Relaxed structures from a DFT study of gaseous SeBr4; name: selenium tetrabromide

They can include metastable forms and fragments. An ion may have rearranged or come apart. Learned potentials proposed many of the starting structures.

The neutral form of SeBr4 (4 Br and 1 Se atoms, singlet), relaxed in ωB97X-D3(BJ):
5
pbc="F F F"
Se -0.468 0.257 0.088
Br -1.564 -0.927 -1.801
Br 0.266 -1.718 0.958
Br 1.275 0.872 -1.248
Br 0.49 1.516 2.003

The cation of SeBr4 (4 Br and 1 Se atoms, charge +1, doublet), relaxed in ωB97X-D3(BJ):
5
pbc="F F F"
Se -0.035 0.598 0.638
Br -1.574 -0.855 -1.832
Br 0.793 -1.391 1.198
Br 0.485 -0.152 -2.482
Br 0.332 1.8 2.479

The anion of SeBr4 (4 Br and 1 Se atoms, charge -1, doublet), relaxed in ωB97X-D3(BJ):
5
pbc="F F F"
Se -0.282 0.142 0.061
Br -0.821 -1.272 -1.897
Br -0.645 -1.852 1.528
Br 0.573 1.888 -1.513
Br 1.174 1.094 1.821
